Relaxed point defects in Sm3IrIn5 (P-62m)

Each is one defect in a periodic cell, named by the atoms that it adds and removes. Nearby atoms may have rearranged, and its site needn't be the most stable one. Unless it was free, the lattice is the bulk crystal's, which may come from another functional.

One In vacancy (In29Ir6Sm18), relaxed in r2SCAN:
53
Lattice="7.5263 0 -9.1157 -3.7631 6.5179 -9.1157 0 0 27.3472" pbc="T T T"
In 2.887 4.974 -11.399
Sm 5.224 3.97 -9.068
In 3.752 2.141 -6.837
In 0 4.345 -6.83
In 2.869 4.976 -6.839
In -1.981 6.515 -6.839
Sm 4.602 0.003 -4.558
Sm 5.221 3.976 -4.606
Ir 3.761 6.501 -4.556
Sm 1.458 2.541 -4.549
Sm -2.291 3.985 -4.549
Sm 0.833 6.51 -4.549
In 3.765 2.179 -2.28
In 2.872 4.975 -2.275
In 0 4.345 -2.196
Ir 0.007 0.013 -0.004
Sm 4.607 0 -0.003
Sm 1.477 2.539 0.048
Ir -3.755 6.505 -0.004
In -0.852 1.595 2.277
In 3.796 2.179 2.279
In 2.808 4.983 2.277
In -1.956 6.458 2.277
Sm 1.473 2.534 4.51
Ir 0.015 0.007 4.56
Sm 5.223 3.984 4.558
In 1.782 0 6.841
In -0.882 1.535 6.833
In 6.627 1.531 6.833
In 3.756 2.171 6.836
In 0 4.345 6.754
In 2.875 4.987 6.833
In -1.993 6.514 6.833
Ir 7.511 0 9.111
Sm 1.459 2.539 9.108
Sm -2.294 3.985 9.108
Sm 0.835 6.512 9.108
Sm 4.589 0.009 9.164
In -0.85 1.526 11.396
In 3.741 2.198 11.394
In 0 4.345 11.384
In 2.866 5.019 11.396
In -2.016 6.491 11.396
Sm 4.596 0.008 13.625
Ir 7.513 0.01 13.676
Sm 1.464 2.531 13.673
In 3.768 2.168 15.952
In 0 4.345 15.951
Sm 1.459 2.528 18.228
Sm -2.304 3.99 18.228
In -0.889 1.545 20.509
In 1.775 0.013 25.064
In -0.891 1.543 25.072
